Relaxed structures from a DFT study of SiN(C(CH3)(NCH3))(CH3) adsorbed on Si-terminated NiSi2(111)

They can include metastable forms and reference structures, such as a clean host or a free molecule. Learned potentials proposed many of the starting structures, and made any amorphous part.

A slab (C4H9N2Ni36Si73), relaxed in rev-vdW-DF2 with the first 54 atoms held:
124
Lattice="11.5344 0 0 -5.7672 9.9891 0 0 0 30" pbc="T T F"
Si 0 2.22 6
Si 3.845 2.22 6
Si 7.69 2.22 6
Si -1.922 5.55 6
Si 1.922 5.55 6
Si 5.767 5.55 6
Si -3.845 8.879 6
Si 0 8.879 6
Si 3.845 8.879 6
Ni 1.922 1.11 6.785
Ni 5.767 1.11 6.785
Ni 9.612 1.11 6.785
Ni 0 4.44 6.785
Ni 3.845 4.44 6.785
Ni 7.69 4.44 6.785
Ni -1.922 7.769 6.785
Ni 1.922 7.769 6.785
Ni 5.767 7.769 6.785
Si 0 0 7.57
Si 3.845 0 7.57
Si 7.69 0 7.57
Si -1.922 3.33 7.57
Si 1.922 3.33 7.57
Si 5.767 3.33 7.57
Si -3.845 6.659 7.57
Si 0 6.659 7.57
Si 3.845 6.659 7.57
Si 1.922 1.11 9.139
Si 5.767 1.11 9.139
Si 9.612 1.11 9.139
Si 0 4.44 9.139
Si 3.845 4.44 9.139
Si 7.69 4.44 9.139
Si -1.922 7.769 9.139
Si 1.922 7.769 9.139
Si 5.767 7.769 9.139
Ni 0 0 9.924
Ni 3.845 0 9.924
Ni 7.69 0 9.924
Ni -1.922 3.33 9.924
Ni 1.922 3.33 9.924
Ni 5.767 3.33 9.924
Ni -3.845 6.659 9.924
Ni 0 6.659 9.924
Ni 3.845 6.659 9.924
Si 0 2.22 10.709
Si 3.845 2.22 10.709
Si 7.69 2.22 10.709
Si -1.922 5.55 10.709
Si 1.922 5.55 10.709
Si 5.767 5.55 10.709
Si -3.845 8.879 10.709
Si 0 8.879 10.709
Si 3.845 8.879 10.709
Si -1.887 3.32 12.275
Si 1.956 3.307 12.278
Si 5.801 3.303 12.277
Si 0.037 6.643 12.273
Si 3.875 6.637 12.271
Si -3.816 6.652 12.277
Si -5.745 9.976 12.276
Si -1.893 9.969 12.279
Si 1.959 9.96 12.267
Ni 7.735 2.183 13.043
Ni 5.798 5.529 13.048
Ni 0.029 2.21 13.074
Ni 3.882 2.196 13.066
Ni -1.887 5.547 13.069
Ni 1.957 5.528 13.056
Ni 3.875 8.849 13.083
Ni -3.827 8.87 13.055
Ni 0.043 8.858 13.052
Si 5.81 1.083 13.844
Si 7.727 4.404 13.8
Si 1.958 1.092 13.861
Si 9.653 1.081 13.864
Si 0.036 4.434 13.868
Si 3.875 4.417 13.85
Si 1.95 7.739 13.88
Si 5.806 7.745 13.864
Si -1.89 7.776 13.851
Si 7.763 2.171 15.417
Si 1.985 5.513 15.441
Si 5.792 5.496 15.414
Si -1.868 5.557 15.439
Si 0.08 8.845 15.442
Si 0.049 2.209 15.463
Si 3.9 2.186 15.468
Si 3.902 8.835 15.475
Si -3.818 8.861 15.454
Ni 5.835 1.075 16.138
Ni 7.75 4.388 16.075
Ni -1.868 7.822 16.145
Ni 1.975 1.091 16.159
Ni 9.679 1.065 16.175
Ni 0.041 4.45 16.179
Ni 3.891 4.399 16.16
Ni 1.973 7.726 16.202
Ni 5.822 7.709 16.176
Si 5.849 3.316 16.842
Si -1.878 3.305 16.897
Si 1.959 3.308 16.9
Si 3.901 6.614 16.913
Si 7.729 6.566 16.888
Si -5.695 9.942 16.919
Si 1.968 9.963 16.905
Si 0.026 6.67 17.008
Si -1.834 9.974 16.986
Si -2.104 7.026 18.427
N 3.879 0.2 18.838
H 5.448 1.568 18.992
H 3.841 2.339 19.072
C 4.427 1.452 19.375
N -3.073 8.288 19.436
C -2.849 9.588 19.58
H 6.384 7.962 19.766
H 7.45 6.572 20.073
C -4.174 7.661 20.18
H 2.145 1.473 20.302
H 1.031 0.103 20.462
C 2.084 0.405 20.537
H 4.475 1.407 20.471
H -4.128 7.91 21.25
H 2.4 0.256 21.583

A slab (C4H9N2Ni36Si73), relaxed in rev-vdW-DF2 with the first 54 atoms held:
124
Lattice="11.5344 0 0 -5.7672 9.9891 0 0 0 30" pbc="T T F"
Si 0 2.22 6
Si 3.845 2.22 6
Si 7.69 2.22 6
Si -1.922 5.55 6
Si 1.922 5.55 6
Si 5.767 5.55 6
Si -3.845 8.879 6
Si 0 8.879 6
Si 3.845 8.879 6
Ni 1.922 1.11 6.785
Ni 5.767 1.11 6.785
Ni 9.612 1.11 6.785
Ni 0 4.44 6.785
Ni 3.845 4.44 6.785
Ni 7.69 4.44 6.785
Ni -1.922 7.769 6.785
Ni 1.922 7.769 6.785
Ni 5.767 7.769 6.785
Si 0 0 7.57
Si 3.845 0 7.57
Si 7.69 0 7.57
Si -1.922 3.33 7.57
Si 1.922 3.33 7.57
Si 5.767 3.33 7.57
Si -3.845 6.659 7.57
Si 0 6.659 7.57
Si 3.845 6.659 7.57
Si 1.922 1.11 9.139
Si 5.767 1.11 9.139
Si 9.612 1.11 9.139
Si 0 4.44 9.139
Si 3.845 4.44 9.139
Si 7.69 4.44 9.139
Si -1.922 7.769 9.139
Si 1.922 7.769 9.139
Si 5.767 7.769 9.139
Ni 0 0 9.924
Ni 3.845 0 9.924
Ni 7.69 0 9.924
Ni -1.922 3.33 9.924
Ni 1.922 3.33 9.924
Ni 5.767 3.33 9.924
Ni -3.845 6.659 9.924
Ni 0 6.659 9.924
Ni 3.845 6.659 9.924
Si 0 2.22 10.709
Si 3.845 2.22 10.709
Si 7.69 2.22 10.709
Si -1.922 5.55 10.709
Si 1.922 5.55 10.709
Si 5.767 5.55 10.709
Si -3.845 8.879 10.709
Si 0 8.879 10.709
Si 3.845 8.879 10.709
Si -1.88 3.312 12.275
Si 1.961 3.325 12.271
Si 5.807 3.305 12.282
Si -3.822 6.645 12.28
Si 0.028 6.643 12.268
Si 3.866 6.632 12.269
Si -5.733 9.97 12.278
Si -1.898 9.975 12.28
Si 1.957 9.962 12.274
Ni 0.053 2.213 13.043
Ni -1.888 5.531 13.046
Ni 3.877 8.84 13.043
Ni 0.033 8.858 13.046
Ni 3.877 2.208 13.067
Ni 7.745 2.187 13.077
Ni 1.941 5.54 13.094
Ni 5.786 5.529 13.06
Ni -3.818 8.862 13.071
Si 5.805 1.087 13.835
Si 9.685 1.069 13.835
Si 7.721 4.421 13.82
Si -1.888 7.75 13.843
Si 1.957 1.093 13.869
Si 0.026 4.417 13.879
Si 3.866 4.425 13.87
Si 5.796 7.748 13.863
Si 1.955 7.761 13.883
Si 0.079 2.217 15.432
Si 7.784 2.164 15.445
Si 5.801 5.506 15.441
Si -1.878 5.557 15.415
Si 0.02 8.838 15.42
Si 3.885 8.812 15.431
Si 3.904 2.201 15.45
Si 1.95 5.532 15.484
Si -3.808 8.856 15.466
Ni 9.772 1.016 16.112
Ni 5.839 1.077 16.126
Ni 7.741 4.4 16.104
Ni 1.975 1.082 16.179
Ni 0.021 4.42 16.202
Ni 3.872 4.418 16.179
Ni 5.812 7.735 16.17
Ni -1.892 7.753 16.154
Ni 1.953 7.759 16.207
Si 1.952 3.294 16.92
Si 5.822 3.298 16.912
Si -3.8 6.587 16.858
Si 0.023 6.645 16.917
Si 3.893 6.643 16.919
Si -1.839 9.981 16.873
Si -1.903 3.324 16.959
Si -5.705 9.95 17.033
Si 1.961 9.969 16.982
Si 9.049 1.471 18.258
H -3.723 8.798 18.351
N -5.491 9.791 18.899
C -4.295 9.014 19.258
N 10.04 1.114 19.739
H -4.562 8.048 19.714
C 11.118 0.328 19.916
H -3.632 9.581 19.928
H 8.755 2.561 20.527
C 9.473 1.82 20.904
C 0.035 0.043 21.326
H 6.168 9.004 21.42
H -1.283 2.357 21.464
H 0.863 0.713 21.61
H 8.929 1.139 21.578
H 10.76 0.182 22.046

A slab (C4H9N2Ni36Si73), relaxed in rev-vdW-DF2 with the first 54 atoms held:
124
Lattice="11.5344 0 0 -5.7672 9.9891 0 0 0 30" pbc="T T F"
Si 0 2.22 6
Si 3.845 2.22 6
Si 7.69 2.22 6
Si -1.922 5.55 6
Si 1.922 5.55 6
Si 5.767 5.55 6
Si -3.845 8.879 6
Si 0 8.879 6
Si 3.845 8.879 6
Ni 1.922 1.11 6.785
Ni 5.767 1.11 6.785
Ni 9.612 1.11 6.785
Ni 0 4.44 6.785
Ni 3.845 4.44 6.785
Ni 7.69 4.44 6.785
Ni -1.922 7.769 6.785
Ni 1.922 7.769 6.785
Ni 5.767 7.769 6.785
Si 0 0 7.57
Si 3.845 0 7.57
Si 7.69 0 7.57
Si -1.922 3.33 7.57
Si 1.922 3.33 7.57
Si 5.767 3.33 7.57
Si -3.845 6.659 7.57
Si 0 6.659 7.57
Si 3.845 6.659 7.57
Si 1.922 1.11 9.139
Si 5.767 1.11 9.139
Si 9.612 1.11 9.139
Si 0 4.44 9.139
Si 3.845 4.44 9.139
Si 7.69 4.44 9.139
Si -1.922 7.769 9.139
Si 1.922 7.769 9.139
Si 5.767 7.769 9.139
Ni 0 0 9.924
Ni 3.845 0 9.924
Ni 7.69 0 9.924
Ni -1.922 3.33 9.924
Ni 1.922 3.33 9.924
Ni 5.767 3.33 9.924
Ni -3.845 6.659 9.924
Ni 0 6.659 9.924
Ni 3.845 6.659 9.924
Si 0 2.22 10.709
Si 3.845 2.22 10.709
Si 7.69 2.22 10.709
Si -1.922 5.55 10.709
Si 1.922 5.55 10.709
Si 5.767 5.55 10.709
Si -3.845 8.879 10.709
Si 0 8.879 10.709
Si 3.845 8.879 10.709
Si -1.881 3.308 12.282
Si 1.964 3.313 12.275
Si 5.802 3.325 12.27
Si -3.821 6.629 12.271
Si 0.024 6.646 12.28
Si 3.873 6.643 12.268
Si -5.73 9.961 12.275
Si -1.889 9.969 12.278
Si 1.947 9.976 12.28
Ni 3.895 2.212 13.043
Ni 1.957 5.531 13.046
Ni -3.812 8.837 13.043
Ni 3.879 8.859 13.046
Ni 0.056 2.188 13.077
Ni 7.718 2.213 13.06
Ni -1.897 5.527 13.066
Ni 5.785 5.538 13.094
Ni 0.028 8.864 13.071
Si 1.995 1.067 13.835
Si 9.645 1.092 13.821
Si 0.038 4.419 13.834
Si 1.956 7.749 13.843
Si 5.801 1.096 13.863
Si 3.869 4.416 13.882
Si 7.713 4.428 13.87
Si -1.891 7.748 13.869
Si 5.8 7.759 13.879
Si 0.096 2.166 15.445
Si 3.924 2.219 15.431
Si 7.746 2.212 15.441
Si -1.877 5.508 15.45
Si 1.968 5.553 15.42
Si -3.803 8.813 15.431
Si 3.861 8.837 15.416
Si 5.796 5.534 15.484
Si 0.038 8.859 15.466
Ni 2.084 1.018 16.111
Ni 9.674 1.085 16.106
Ni 0.063 4.395 16.124
Ni 5.82 1.088 16.169
Ni 3.869 4.418 16.207
Ni 7.723 4.427 16.179
Ni -1.872 7.738 16.179
Ni 1.952 7.751 16.154
Ni 5.795 7.761 16.203
Si -1.867 3.298 16.912
Si 5.806 3.296 16.919
Si 0.048 6.591 16.873
Si 3.869 6.647 16.917
Si -3.799 6.652 16.92
Si 2.008 9.986 16.859
Si 1.959 3.308 16.98
Si -5.75 9.975 16.961
Si -1.857 9.955 17.032
Si 1.332 1.421 18.256
H 0.122 8.798 18.352
N -1.607 9.857 18.899
C -0.339 9.205 19.257
N 2.149 0.767 19.742
H 0.375 9.919 19.695
C 3.369 0.228 19.917
H -0.501 8.36 19.943
H 0.265 1.185 20.544
C 1.27 0.937 20.914
C 3.856 0.007 21.326
H 4.932 0.195 21.403
H 1.198 0.009 21.498
H 1.599 1.763 21.564
H -2.086 8.953 21.639
H 3.346 0.662 22.036
